Relaxed structures from a DFT study of interstitial Li at the extrinsic stacking fault on (111) in SiC (F-43m)

They can include metastable forms and reference structures, such as a clean host or a free molecule. Learned potentials proposed many of the starting structures, and made any amorphous part.

A guest at one site (C120LiSi120, charge +1), relaxed in r2SCAN:
241
Lattice="9.2414 -5.3355 0 0 10.671 0 0 0 25.1666" pbc="T T T"
Si 4.621 -2.667 0.001
Si 7.701 -2.667 0.001
Si 0 0 0.001
Si 3.08 0 0.001
Si 6.161 0 0.001
Si 1.54 2.668 0.001
Si 4.621 2.668 0.001
Si 7.701 2.668 0.001
Si 0 5.336 0.001
Si 3.08 5.336 0.001
Si 6.161 5.336 0.001
Si 1.54 8.004 0.001
C 4.621 -2.667 1.886
C 7.701 -2.667 1.886
C 0 0.001 1.886
C 3.08 0.001 1.885
C 6.161 0.001 1.886
C 1.54 2.668 1.885
C 4.621 2.668 1.885
C 7.701 2.668 1.886
C 0 5.336 1.886
C 3.08 5.336 1.886
C 6.161 5.336 1.886
C 1.54 8.004 1.886
Si 6.161 -3.556 2.513
Si 1.54 -0.889 2.513
Si 4.621 -0.889 2.513
Si 7.701 -0.889 2.512
Si 0 1.779 2.513
Si 3.08 1.779 2.513
Si 6.161 1.779 2.513
Si 1.54 4.447 2.513
Si 4.62 4.447 2.513
Si 7.701 4.447 2.512
Si 0 7.115 2.513
Si 3.08 7.115 2.512
C 6.161 -3.557 4.4
C 1.54 -0.889 4.4
C 4.621 -0.889 4.4
C 7.701 -0.889 4.399
C 0 1.779 4.4
C 3.08 1.779 4.4
C 6.161 1.779 4.4
C 1.54 4.447 4.4
C 4.62 4.447 4.4
C 7.701 4.447 4.399
C 0 7.115 4.4
C 3.08 7.115 4.399
Si 7.701 -4.446 5.024
Si 3.08 -1.778 5.024
Si 6.161 -1.778 5.024
Si 1.54 0.89 5.024
Si 4.621 0.89 5.024
Si 7.701 0.89 5.024
Si 0 3.557 5.024
Si 3.08 3.558 5.024
Si 6.161 3.557 5.024
Si 1.54 6.225 5.024
Si 4.62 6.225 5.024
Si 0 8.893 5.024
C 7.701 -4.446 6.913
C 3.08 -1.778 6.914
C 6.161 -1.778 6.913
C 1.54 0.89 6.914
C 4.621 0.89 6.914
C 7.701 0.889 6.913
C 0 3.557 6.914
C 3.08 3.558 6.914
C 6.161 3.557 6.914
C 1.54 6.226 6.913
C 4.62 6.226 6.913
C -0.001 8.893 6.913
Si 4.621 -2.667 7.535
Si 7.701 -2.668 7.535
Si 0 0 7.536
Si 3.08 0.001 7.535
Si 6.161 0 7.536
Si 1.54 2.668 7.535
Si 4.621 2.668 7.535
Si 7.701 2.668 7.535
Si 0 5.336 7.535
Si 3.08 5.336 7.536
Si 6.16 5.336 7.535
Si 1.54 8.004 7.535
C 9.24 -5.335 9.428
C 4.621 -2.666 9.426
C 7.701 -2.668 9.426
C 3.08 0.001 9.427
C 6.162 0 9.428
C 1.54 2.668 9.427
C 4.62 2.668 9.427
C 7.701 2.667 9.426
C 0.001 5.336 9.426
C 3.08 5.337 9.428
C 6.16 5.336 9.426
C 1.539 8.005 9.426
Si 7.704 -0.89 10.049
Si 7.698 4.445 10.049
Si 3.08 7.118 10.049
Si 6.161 -3.556 10.053
Si 1.54 -0.889 10.051
Si 4.62 -0.889 10.051
Si 0 1.779 10.051
Si 3.08 1.779 10.051
Si 6.161 1.779 10.051
Si 1.54 4.447 10.051
Si 4.621 4.447 10.051
Si 0 7.115 10.053
C 7.708 -0.893 11.946
C 7.694 4.443 11.946
C 3.08 7.123 11.946
C 6.161 -3.556 11.952
C 1.539 -0.887 11.952
C 4.622 -0.887 11.952
C 0 1.777 11.952
C 3.08 1.779 11.952
C 6.16 1.777 11.952
C 1.542 4.447 11.952
C 4.619 4.447 11.952
C 0 7.115 11.952
Si 4.622 -2.665 12.57
Si 7.702 -2.669 12.57
Si 3.08 0.002 12.566
Si 6.171 -0.006 12.552
Si 1.541 2.668 12.566
Si 4.619 2.668 12.566
Si 7.7 2.666 12.57
Si 0.002 5.336 12.57
Si 3.08 5.349 12.552
Si 6.159 5.336 12.57
Si 9.23 5.33 12.552
Si 1.539 8.006 12.57
C 6.198 -0.021 14.444
C 9.204 5.315 14.444
C 3.08 5.379 14.444
C 4.623 -2.66 14.463
C 7.706 -2.673 14.463
C 3.08 0.008 14.473
C 1.547 2.664 14.473
C 4.614 2.664 14.473
C 7.696 2.663 14.463
C 0.007 5.335 14.463
C 6.153 5.335 14.463
C 1.538 8.011 14.464
Si 1.465 0.847 15.041
Si 4.695 0.847 15.041
Si 3.08 3.644 15.041
Si 6.169 -1.791 15.097
Si 9.239 -1.777 15.1
Si 7.716 0.889 15.097
Si 9.233 3.545 15.097
Si 6.163 3.559 15.1
Si 1.533 6.239 15.097
Si 4.627 6.239 15.097
Si 7.686 6.224 15.097
Si 3.08 8.891 15.1
Li 3.08 1.779 16.214
C 7.704 -4.443 16.99
C 6.157 -1.777 16.99
C 9.226 -1.769 16.994
C 1.538 0.889 16.985
C 4.622 0.889 16.985
C 7.698 0.893 16.99
C 3.08 3.56 16.985
C 6.176 3.566 16.994
C 1.539 6.221 16.99
C 4.622 6.221 16.99
C 0.004 8.894 16.99
C 3.08 8.876 16.994
Si 7.693 -2.666 17.626
Si 6.166 -0.002 17.626
Si 9.236 0.007 17.626
Si 7.71 2.669 17.626
Si 3.08 5.342 17.626
Si 6.166 5.343 17.626
Si 9.236 5.333 17.626
Si 1.537 7.996 17.626
Si 4.624 7.996 17.626
Si 3.08 -0.056 17.661
Si 1.491 2.696 17.661
Si 4.669 2.696 17.661
C 4.621 -2.669 19.508
C 7.699 -2.667 19.508
C 0.001 0.001 19.506
C 3.08 -0.004 19.52
C 6.159 0.001 19.506
C 9.24 0.002 19.508
C 1.536 2.671 19.52
C 4.624 2.671 19.52
C 7.703 2.668 19.508
C 3.08 5.334 19.506
C 6.162 5.337 19.508
C 1.539 8.002 19.508
Si 6.161 -3.556 20.144
Si 9.234 -3.558 20.148
Si 4.626 -0.894 20.148
Si 7.701 -0.889 20.142
Si 3.08 1.779 20.145
Si 6.168 1.777 20.148
Si 7.701 4.447 20.142
Si 1.538 4.454 20.148
Si 4.622 4.454 20.148
Si 0 7.115 20.144
Si 3.08 7.115 20.142
Si 1.535 9.777 20.148
C 6.161 -3.556 22.024
C 9.24 -3.557 22.026
C 1.539 -0.889 22.026
C 4.622 -0.889 22.026
C 7.701 -0.889 22.023
C 3.08 1.779 22.023
C 6.162 1.779 22.026
C 1.54 4.448 22.026
C 4.621 4.448 22.026
C 7.701 4.447 22.023
C 0 7.115 22.024
C 3.08 7.114 22.023
Si 7.7 -4.446 22.657
Si 3.08 -1.779 22.656
Si 6.162 -1.779 22.657
Si 1.539 0.889 22.656
Si 4.621 0.889 22.656
Si 7.702 0.889 22.657
Si -0.001 3.558 22.656
Si 3.08 3.558 22.656
Si 6.162 3.558 22.656
Si 9.24 3.557 22.657
Si 1.54 6.227 22.657
Si 4.621 6.227 22.657
C 7.701 -4.446 24.539
C 3.08 -1.778 24.538
C 6.161 -1.778 24.539
C 1.54 0.89 24.538
C 4.62 0.89 24.538
C 7.701 0.89 24.539
C 0 3.558 24.538
C 3.08 3.557 24.538
C 6.161 3.558 24.538
C 1.54 6.226 24.539
C 4.62 6.226 24.539
C 0 8.893 24.539

A guest at one site (C120LiSi120, charge +1), relaxed in r2SCAN:
241
Lattice="9.2414 -5.3355 0 0 10.671 0 0 0 25.1666" pbc="T T T"
C 7.703 -2.671 1.881
C 3.082 -0.003 1.882
C 6.162 -0.004 1.881
C 1.541 2.665 1.882
C 4.621 2.664 1.881
C 7.702 2.664 1.881
C 0.001 5.333 1.881
C 3.081 5.333 1.881
C 6.162 5.332 1.881
C 1.541 8.001 1.881
C 4.622 8 1.881
C 0.001 10.668 1.882
Si 4.622 -0.893 2.505
Si 7.703 -0.893 2.504
Si 0.001 1.775 2.506
Si 3.081 1.775 2.506
Si 6.161 1.775 2.504
Si 1.541 4.443 2.505
Si 4.621 4.443 2.504
Si 7.702 4.443 2.505
Si 0.001 7.111 2.504
Si 3.081 7.111 2.504
Si 6.162 7.111 2.504
Si 1.541 9.779 2.506
C 4.622 -0.893 4.395
C 7.703 -0.893 4.394
C 0.001 1.775 4.396
C 3.081 1.775 4.396
C 6.161 1.775 4.394
C 1.541 4.443 4.395
C 4.621 4.443 4.394
C 7.702 4.443 4.395
C 0.001 7.111 4.394
C 3.081 7.111 4.394
C 6.163 7.11 4.394
C 1.541 9.779 4.396
Si 6.163 -1.782 5.015
Si 1.541 0.886 5.019
Si 4.622 0.886 5.017
Si 7.702 0.886 5.013
Si 0.001 3.554 5.017
Si 3.081 3.554 5.017
Si 6.161 3.553 5.015
Si 1.541 6.223 5.015
Si 4.622 6.221 5.013
Si 7.702 6.221 5.017
Si 0.001 8.889 5.017
Si 3.082 8.889 5.017
C 6.164 -1.783 6.907
C 1.541 0.886 6.914
C 4.622 0.885 6.91
C 7.702 0.886 6.903
C 0.001 3.554 6.91
C 3.081 3.554 6.91
C 6.16 3.553 6.907
C 1.541 6.223 6.907
C 4.622 6.221 6.903
C 7.702 6.221 6.91
C 0.001 8.889 6.91
C 3.082 8.889 6.91
Si 7.703 -2.672 7.53
Si 3.083 -0.004 7.53
Si 6.165 -0.004 7.524
Si 1.541 2.666 7.53
Si 4.621 2.664 7.53
Si 7.701 2.662 7.524
Si 0 5.335 7.524
Si 3.083 5.335 7.524
Si 6.159 5.332 7.524
Si 1.541 8.001 7.53
Si 4.623 7.997 7.524
Si 0 10.667 7.53
C 7.704 -2.672 9.425
C 3.086 -0.006 9.429
C 6.168 -0.004 9.416
C 9.24 0.003 9.416
C 1.541 2.669 9.429
C 4.62 2.663 9.425
C 7.698 2.659 9.416
C 3.084 5.338 9.416
C 6.155 5.331 9.416
C 9.238 5.33 9.429
C 1.541 8.002 9.425
C 4.626 7.995 9.416
Si 4.638 -0.902 10.025
Si 7.707 -0.893 10.047
Si 0.001 1.775 10.049
Si 3.082 1.775 10.049
Si 6.159 1.771 10.047
Si 9.24 1.779 10.047
Si 4.617 4.443 10.047
Si 7.686 4.434 10.025
Si 1.541 4.461 10.025
Si 3.084 7.115 10.047
Si 6.165 7.107 10.047
Si 1.541 9.778 10.049
C 4.683 -0.928 11.923
C 7.718 -0.895 11.946
C 6.152 1.763 11.946
C 9.237 1.789 11.946
C 4.607 4.44 11.946
C 7.641 4.407 11.923
C 1.541 4.514 11.923
C 3.087 7.125 11.946
C 6.172 7.098 11.946
C 1.541 -0.878 11.958
C 0.014 1.768 11.958
C 3.069 1.768 11.958
Si 3.203 -0.073 12.522
Si 1.541 2.804 12.522
Si 9.121 5.262 12.522
Si 7.705 -2.673 12.58
Si 6.189 -0.007 12.577
Si 9.232 0.022 12.577
Si 7.685 2.643 12.577
Si 4.619 2.663 12.58
Si 6.135 5.328 12.577
Si 3.092 5.357 12.577
Si 1.541 8.003 12.58
Si 4.639 7.978 12.577
Li 1.541 0.886 13.212
C 7.702 -2.671 14.464
C 0.012 0.003 14.451
C 3.071 0.003 14.451
C 6.162 -0.005 14.46
C 1.541 2.652 14.451
C 4.622 2.664 14.464
C 7.701 2.665 14.46
C 0.003 5.333 14.46
C 3.08 5.333 14.46
C 6.162 5.33 14.46
C 1.541 8 14.464
C 4.623 8.001 14.46
Si 6.163 -1.782 15.102
Si 9.24 -1.781 15.1
Si 4.624 0.888 15.1
Si 7.702 0.886 15.103
Si 3.084 3.555 15.1
Si 6.161 3.553 15.102
Si 1.541 6.222 15.102
Si 4.622 6.221 15.103
Si 7.7 6.223 15.1
Si 0.001 8.886 15.1
Si 3.081 8.886 15.1
Si 1.541 0.886 15.249
C 3.082 -1.78 16.99
C 6.163 -1.783 16.99
C 4.62 0.884 16.99
C 7.702 0.886 16.99
C 0.003 3.553 16.99
C 3.079 3.553 16.99
C 6.161 3.553 16.99
C 1.541 6.223 16.99
C 4.622 6.221 16.99
C 7.704 6.22 16.99
C 0.001 8.891 16.99
C 1.541 0.886 17.063
Si 7.702 -2.671 17.623
Si 3.099 -0.013 17.646
Si 6.164 -0.005 17.622
Si 1.541 2.684 17.646
Si 4.622 2.664 17.623
Si 7.7 2.664 17.622
Si 0.001 5.334 17.622
Si 3.081 5.334 17.622
Si 6.16 5.331 17.622
Si 9.225 5.322 17.646
Si 1.541 8 17.623
Si 4.624 7.999 17.622
C 7.703 -2.671 19.504
C 3.085 -0.006 19.517
C 6.162 -0.004 19.504
C 1.541 2.669 19.517
C 4.621 2.664 19.504
C 7.702 2.664 19.504
C 0.001 5.333 19.504
C 3.081 5.333 19.504
C 6.162 5.332 19.504
C 9.239 5.33 19.517
C 1.541 8.001 19.504
C 4.622 8 19.504
Si 9.24 -3.559 20.142
Si 4.626 -0.895 20.142
Si 7.703 -0.892 20.136
Si 3.084 1.776 20.142
Si 6.162 1.775 20.136
Si 1.541 4.448 20.142
Si 4.621 4.443 20.136
Si 7.698 4.44 20.142
Si 0.001 7.111 20.136
Si 3.082 7.111 20.136
Si 6.162 7.11 20.136
Si 1.541 9.776 20.142
C 4.624 -0.894 22.023
C 7.703 -0.893 22.019
C 0.001 1.775 22.023
C 3.082 1.775 22.023
C 6.162 1.775 22.019
C 1.541 4.445 22.023
C 4.621 4.443 22.019
C 7.7 4.442 22.023
C 0.001 7.111 22.019
C 3.082 7.111 22.019
C 6.162 7.11 22.019
C 1.541 9.778 22.023
Si 6.163 -1.783 22.65
Si 7.702 0.886 22.648
Si 6.161 3.553 22.65
Si 1.541 6.223 22.65
Si 4.622 6.221 22.648
Si 1.541 0.886 22.651
Si 4.623 0.886 22.65
Si 0.001 3.555 22.65
Si 3.082 3.555 22.65
Si 7.701 6.221 22.65
Si 0 8.889 22.65
Si 3.082 8.889 22.65
C 6.163 -1.782 24.534
C 1.541 0.886 24.535
C 4.622 0.886 24.534
C 7.702 0.886 24.533
C 0.001 3.554 24.534
C 3.081 3.554 24.534
C 6.161 3.553 24.534
C 1.541 6.223 24.534
C 4.622 6.222 24.533
C 7.702 6.221 24.534
C 0.001 8.889 24.534
C 3.082 8.889 24.534
Si 7.703 -2.671 25.161
Si 3.082 -0.003 25.161
Si 6.162 -0.004 25.16
Si 1.541 2.665 25.161
Si 4.621 2.664 25.161
Si 7.702 2.664 25.16
Si 0.001 5.333 25.16
Si 3.081 5.333 25.16
Si 6.162 5.332 25.16
Si 1.541 8.001 25.161
Si 4.622 8 25.16
Si 0.001 10.668 25.161

A guest at one site (C120LiSi120, charge +1), relaxed in r2SCAN:
241
Lattice="9.2414 -5.3355 0 0 10.671 0 0 0 25.1666" pbc="T T T"
C 4.622 -2.668 1.883
C 7.702 -2.667 1.883
C 0.001 0 1.882
C 3.081 0 1.882
C 6.162 0 1.883
C 1.541 2.668 1.882
C 4.622 2.668 1.883
C 7.702 2.668 1.883
C 0.001 5.336 1.883
C 3.081 5.336 1.883
C 6.162 5.336 1.883
C 1.541 8.003 1.883
Si 6.162 -3.557 2.505
Si 1.541 -0.889 2.504
Si 4.621 -0.889 2.504
Si 7.702 -0.889 2.505
Si 0.001 1.779 2.504
Si 3.081 1.779 2.504
Si 6.162 1.779 2.505
Si 1.541 4.446 2.504
Si 4.622 4.447 2.505
Si 7.703 4.447 2.504
Si 0.001 7.114 2.505
Si 3.082 7.114 2.505
C 6.162 -3.557 4.397
C 1.541 -0.889 4.397
C 4.62 -0.888 4.395
C 7.702 -0.889 4.397
C 0.001 1.779 4.397
C 3.081 1.779 4.397
C 6.162 1.779 4.397
C 1.541 4.445 4.395
C 4.622 4.447 4.397
C 7.704 4.447 4.395
C 0.001 7.114 4.397
C 3.081 7.114 4.397
Si 7.703 -4.446 5.016
Si 3.081 -1.778 5.016
Si 6.159 -1.777 5.014
Si 1.541 0.889 5.016
Si 4.621 0.889 5.016
Si 7.702 0.889 5.018
Si 0.001 3.557 5.016
Si 3.081 3.557 5.016
Si 6.165 3.559 5.014
Si 1.541 6.222 5.014
Si 4.622 6.225 5.018
Si 0.001 8.893 5.016
C 7.703 -4.445 6.912
C 3.08 -1.779 6.912
C 6.155 -1.774 6.906
C 1.541 0.889 6.912
C 4.621 0.891 6.912
C 7.702 0.889 6.913
C 0 3.556 6.912
C 3.083 3.556 6.912
C 6.169 3.561 6.906
C 1.541 6.217 6.906
C 4.622 6.225 6.913
C 0.003 8.892 6.912
Si 4.62 -2.668 7.532
Si 7.692 -2.661 7.515
Si 0.002 0.001 7.529
Si 3.08 0.001 7.529
Si 6.161 0.002 7.532
Si 1.541 2.667 7.529
Si 4.632 2.674 7.515
Si 7.704 2.668 7.532
Si 0 5.334 7.532
Si 3.083 5.334 7.532
Si 6.163 5.338 7.532
Si 1.541 7.991 7.515
C 7.665 -2.646 9.407
C 0.008 0.004 9.436
C 3.075 0.004 9.436
C 6.157 0.006 9.426
C 9.24 -0.007 9.426
C 1.541 2.66 9.436
C 4.659 2.69 9.407
C 7.71 2.67 9.426
C 3.084 5.329 9.426
C 6.167 5.341 9.426
C 1.541 7.96 9.407
C 4.614 8.005 9.426
Si 9.168 -3.514 10.004
Si 3.156 1.822 10.004
Si 1.541 9.696 10.004
Si 4.624 -0.89 10.062
Si 7.694 -0.876 10.059
Si 6.177 1.78 10.059
Si 9.235 1.765 10.059
Si 1.541 4.449 10.062
Si 7.7 4.445 10.062
Si 4.63 4.459 10.059
Si 3.088 7.101 10.059
Si 6.147 7.115 10.059
Li 1.541 0.889 11.176
C -0.001 1.78 11.947
C 3.083 1.78 11.947
C 1.541 9.78 11.947
C 6.165 -3.56 11.952
C 4.637 -0.898 11.956
C 7.706 -0.89 11.952
C 6.159 1.776 11.952
C 4.617 4.445 11.952
C 7.687 4.438 11.956
C 1.541 4.464 11.956
C 0 7.119 11.952
C 3.083 7.119 11.952
Si 7.697 -2.665 12.588
Si 3.13 -0.028 12.623
Si 6.17 -0.001 12.588
Si 9.239 0.008 12.588
Si 1.541 2.724 12.623
Si 4.627 2.671 12.588
Si 7.697 2.661 12.588
Si 3.085 5.344 12.588
Si 6.153 5.335 12.588
Si 9.194 5.308 12.623
Si 1.541 7.998 12.588
Si 4.627 7.997 12.588
C 4.623 -2.669 14.469
C 7.704 -2.668 14.468
C 3.085 -0.002 14.482
C 6.163 0 14.469
C 1.541 2.672 14.482
C 4.62 2.667 14.468
C 7.701 2.667 14.469
C 0 5.337 14.469
C 3.082 5.337 14.469
C 6.16 5.336 14.469
C 9.239 5.334 14.482
C 1.541 8.005 14.468
Si 6.162 -1.778 15.108
Si 9.237 -1.773 15.114
Si 1.541 0.89 15.111
Si 4.629 0.892 15.114
Si 7.702 0.89 15.11
Si 3.087 3.562 15.114
Si 6.162 3.557 15.108
Si 1.541 6.225 15.108
Si 4.622 6.225 15.11
Si 7.695 6.227 15.114
Si -0.001 8.886 15.114
Si 3.083 8.886 15.114
C 7.701 -4.445 16.997
C 3.082 -1.779 16.997
C 6.162 -1.778 16.994
C 1.541 0.89 16.994
C 4.623 0.89 16.997
C 7.702 0.89 16.996
C 0 3.558 16.997
C 3.083 3.558 16.997
C 6.162 3.557 16.994
C 1.541 6.225 16.994
C 4.622 6.225 16.996
C 0.001 8.892 16.997
Si 4.623 -2.668 17.627
Si 7.701 -2.667 17.627
Si 0 0 17.626
Si 3.082 0 17.626
Si 6.163 0 17.627
Si 1.541 2.669 17.626
Si 4.623 2.669 17.627
Si 7.701 2.667 17.627
Si 0.001 5.337 17.627
Si 3.082 5.337 17.627
Si 6.161 5.335 17.627
Si 1.541 8.002 17.627
C 4.622 -2.668 19.508
C 7.702 -2.667 19.508
C 0.001 0 19.507
C 3.081 0 19.507
C 6.162 0 19.508
C 1.541 2.668 19.507
C 4.622 2.668 19.508
C 7.702 2.668 19.508
C 0.001 5.336 19.508
C 3.081 5.336 19.508
C 6.162 5.336 19.508
C 1.541 8.003 19.508
Si 6.162 -3.557 20.138
Si 1.541 -0.889 20.137
Si 4.622 -0.889 20.137
Si 7.702 -0.889 20.138
Si 0.001 1.779 20.137
Si 3.082 1.779 20.137
Si 6.162 1.779 20.138
Si 1.541 4.447 20.137
Si 4.622 4.447 20.138
Si 7.702 4.446 20.137
Si 0.001 7.114 20.138
Si 3.082 7.114 20.138
C 6.162 -3.557 22.022
C 1.541 -0.889 22.021
C 4.622 -0.889 22.022
C 7.702 -0.889 22.022
C 0.001 1.779 22.021
C 3.081 1.779 22.021
C 6.162 1.779 22.022
C 1.541 4.446 22.022
C 4.622 4.447 22.022
C 7.702 4.447 22.022
C 0.001 7.114 22.022
C 3.082 7.114 22.022
Si 7.702 -4.446 22.649
Si 3.081 -1.778 22.649
Si 6.162 -1.778 22.649
Si 1.541 0.89 22.648
Si 4.622 0.89 22.649
Si 7.702 0.89 22.649
Si 0.001 3.557 22.649
Si 3.082 3.557 22.649
Si 6.162 3.557 22.649
Si 1.541 6.225 22.649
Si 4.622 6.225 22.649
Si 0.001 8.893 22.649
C 7.702 -4.446 24.535
C 3.081 -1.778 24.535
C 6.162 -1.778 24.535
C 1.541 0.889 24.535
C 4.622 0.89 24.535
C 7.702 0.889 24.535
C 0.001 3.557 24.535
C 3.082 3.557 24.535
C 6.162 3.557 24.535
C 1.541 6.225 24.535
C 4.622 6.225 24.535
C 0.001 8.893 24.535
Si 4.622 -2.668 25.16
Si 7.702 -2.667 25.16
Si 0.001 0 25.159
Si 3.081 0 25.159
Si 6.162 0 25.16
Si 1.541 2.668 25.159
Si 4.622 2.668 25.16
Si 7.702 2.668 25.16
Si 0.001 5.336 25.16
Si 3.082 5.336 25.16
Si 6.162 5.336 25.16
Si 1.541 8.003 25.16

A guest at one site (C120LiSi120, charge +1), relaxed in r2SCAN:
241
Lattice="9.2414 -5.3355 0 0 10.671 0 0 0 25.1666" pbc="T T T"
C 4.621 -2.668 1.879
C 7.701 -2.668 1.88
C 0.001 0 1.881
C 3.081 0 1.881
C 6.161 0 1.879
C 1.541 2.668 1.881
C 4.621 2.668 1.88
C 7.702 2.668 1.879
C 0 5.335 1.879
C 3.081 5.335 1.879
C 6.162 5.336 1.879
C 1.541 8.003 1.88
Si 6.16 -3.557 2.499
Si 1.541 -0.89 2.5
Si 4.622 -0.89 2.499
Si 7.7 -0.889 2.499
Si 0 1.778 2.5
Si 3.081 1.778 2.5
Si 6.163 1.779 2.499
Si 1.541 4.447 2.499
Si 4.622 4.447 2.499
Si 7.701 4.446 2.499
Si 0 7.112 2.499
Si 3.081 7.112 2.499
C 6.159 -3.556 4.392
C 4.622 -0.89 4.394
C 7.699 -0.888 4.392
C -0.001 1.779 4.397
C 3.082 1.779 4.397
C 6.164 1.78 4.392
C 1.541 4.447 4.393
C 4.624 4.447 4.392
C 7.701 4.446 4.394
C 0.001 7.111 4.392
C 3.081 7.111 4.392
C 1.541 9.78 4.397
Si 6.161 -1.779 5.016
Si 9.238 -1.774 5.006
Si 1.541 0.889 5.007
Si 4.628 0.89 5.006
Si 7.702 0.889 5.015
Si 3.085 3.562 5.006
Si 6.161 3.557 5.016
Si 9.24 3.551 5.006
Si 1.541 6.225 5.016
Si 4.621 6.225 5.015
Si 7.695 6.226 5.006
Si 3.083 8.886 5.006
C 6.163 -1.779 6.911
C 9.231 -1.766 6.902
C 1.541 0.889 6.908
C 4.638 0.892 6.902
C 7.702 0.889 6.909
C 9.236 3.541 6.902
C 3.092 3.57 6.902
C 6.16 3.556 6.911
C 1.541 6.226 6.911
C 4.621 6.225 6.909
C 7.685 6.228 6.902
C 3.087 8.876 6.902
Si 7.698 -2.666 7.536
Si 3.14 -0.034 7.489
Si 6.172 -0.003 7.537
Si 9.239 0.01 7.537
Si 1.541 2.736 7.489
Si 4.624 2.669 7.536
Si 7.694 2.66 7.537
Si 3.084 5.346 7.537
Si 6.151 5.333 7.537
Si 9.183 5.301 7.489
Si 1.541 7.999 7.536
Si 4.629 7.995 7.537
Li 1.541 0.889 8.799
C 7.685 -2.658 9.428
C 3.083 -0.002 9.429
C 6.158 0.004 9.426
C 9.239 -0.005 9.426
C 1.541 2.67 9.429
C 4.638 2.677 9.428
C 7.707 2.668 9.426
C 3.083 5.33 9.426
C 6.165 5.34 9.426
C 9.239 5.334 9.429
C 1.541 7.984 9.428
C 4.615 8.003 9.426
Si 9.183 -3.523 10.115
Si 4.628 -0.894 10.068
Si 7.695 -0.882 10.068
Si 3.14 1.812 10.115
Si 6.172 1.78 10.068
Si 9.238 1.769 10.068
Si 7.694 4.442 10.068
Si 1.541 4.454 10.068
Si 4.628 4.454 10.068
Si 3.084 7.104 10.068
Si 6.151 7.116 10.068
Si 1.541 9.714 10.114
C 6.16 -3.556 11.957
C 9.236 -3.554 11.976
C 4.62 -0.889 11.954
C 7.7 -0.889 11.957
C 3.087 1.782 11.976
C 6.163 1.78 11.957
C 1.541 4.445 11.954
C 4.623 4.447 11.957
C 7.703 4.447 11.954
C 0.001 7.112 11.957
C 3.08 7.112 11.957
C 1.541 9.775 11.976
Si 7.691 -2.662 12.6
Si 3.086 -0.003 12.597
Si 6.161 0.002 12.589
Si 9.24 -0.001 12.589
Si 1.541 2.674 12.597
Si 4.632 2.674 12.6
Si 7.703 2.667 12.589
Si 3.082 5.334 12.589
Si 6.161 5.337 12.589
Si 9.236 5.332 12.597
Si 1.541 7.991 12.6
Si 4.619 8.002 12.589
C 4.62 -2.668 14.469
C 7.699 -2.666 14.475
C 0 0 14.472
C 3.081 0 14.472
C 6.161 0 14.469
C 1.541 2.668 14.472
C 4.624 2.669 14.475
C 7.702 2.668 14.469
C 0 5.335 14.469
C 3.081 5.335 14.469
C 6.162 5.336 14.469
C 1.541 8 14.475
Si 7.7 -4.446 15.109
Si 6.159 -1.777 15.109
Si 1.541 0.889 15.109
Si 4.623 0.89 15.109
Si 7.702 0.889 15.106
Si -0.001 3.558 15.109
Si 3.082 3.558 15.109
Si 6.164 3.558 15.109
Si 1.541 6.222 15.109
Si 4.621 6.225 15.106
Si 0 8.891 15.109
Si 3.081 8.891 15.109
C 7.701 -4.446 16.995
C 3.081 -1.779 16.995
C 6.161 -1.778 16.995
C 1.541 0.889 16.995
C 4.621 0.889 16.995
C 7.702 0.889 16.994
C 0 3.557 16.995
C 3.081 3.557 16.995
C 6.162 3.557 16.995
C 1.541 6.224 16.995
C 4.621 6.225 16.994
C 0.001 8.892 16.995
Si 4.621 -2.668 17.623
Si 7.701 -2.668 17.623
Si 0 0 17.623
Si 3.081 0 17.623
Si 6.161 0 17.623
Si 1.541 2.668 17.623
Si 4.622 2.668 17.623
Si 7.702 2.667 17.623
Si 0 5.335 17.623
Si 3.081 5.335 17.623
Si 6.161 5.336 17.623
Si 1.541 8.003 17.623
C 4.621 -2.668 19.506
C 7.702 -2.668 19.506
C 0 0 19.506
C 3.081 0 19.506
C 6.161 0 19.506
C 1.541 2.668 19.506
C 4.621 2.668 19.506
C 7.702 2.667 19.506
C 0 5.335 19.506
C 3.081 5.335 19.506
C 6.161 5.335 19.506
C 1.541 8.003 19.506
Si 6.161 -3.557 20.134
Si 1.541 -0.889 20.134
Si 4.621 -0.889 20.134
Si 7.702 -0.889 20.134
Si 0 1.778 20.133
Si 3.081 1.778 20.133
Si 6.161 1.778 20.134
Si 1.541 4.446 20.134
Si 4.621 4.446 20.134
Si 7.702 4.446 20.134
Si 0.001 7.114 20.134
Si 3.081 7.114 20.134
C 6.161 -3.557 22.02
C 1.541 -0.889 22.02
C 4.621 -0.889 22.02
C 7.702 -0.889 22.02
C 0.001 1.778 22.02
C 3.081 1.778 22.02
C 6.161 1.778 22.02
C 1.541 4.446 22.02
C 4.621 4.446 22.02
C 7.702 4.446 22.02
C 0.001 7.114 22.02
C 3.081 7.114 22.02
Si 7.702 -4.446 22.644
Si 3.081 -1.779 22.644
Si 6.162 -1.779 22.644
Si 1.541 0.889 22.644
Si 4.621 0.889 22.644
Si 7.702 0.889 22.644
Si 0.001 3.557 22.644
Si 3.081 3.557 22.644
Si 6.161 3.557 22.644
Si 1.541 6.225 22.644
Si 4.621 6.225 22.644
Si 0.001 8.892 22.644
C 7.702 -4.446 24.533
C 3.081 -1.779 24.533
C 6.161 -1.779 24.533
C 1.541 0.889 24.533
C 4.621 0.889 24.533
C 7.702 0.889 24.533
C 0.001 3.557 24.533
C 3.081 3.557 24.533
C 6.161 3.557 24.533
C 1.541 6.225 24.533
C 4.621 6.225 24.533
C 0.001 8.893 24.533
Si 4.621 -2.668 25.155
Si 7.702 -2.668 25.155
Si 0.001 0 25.155
Si 3.081 0 25.155
Si 6.161 0 25.155
Si 1.541 2.668 25.155
Si 4.621 2.668 25.155
Si 7.702 2.668 25.155
Si 0 5.335 25.155
Si 3.081 5.335 25.155
Si 6.162 5.335 25.155
Si 1.541 8.003 25.155
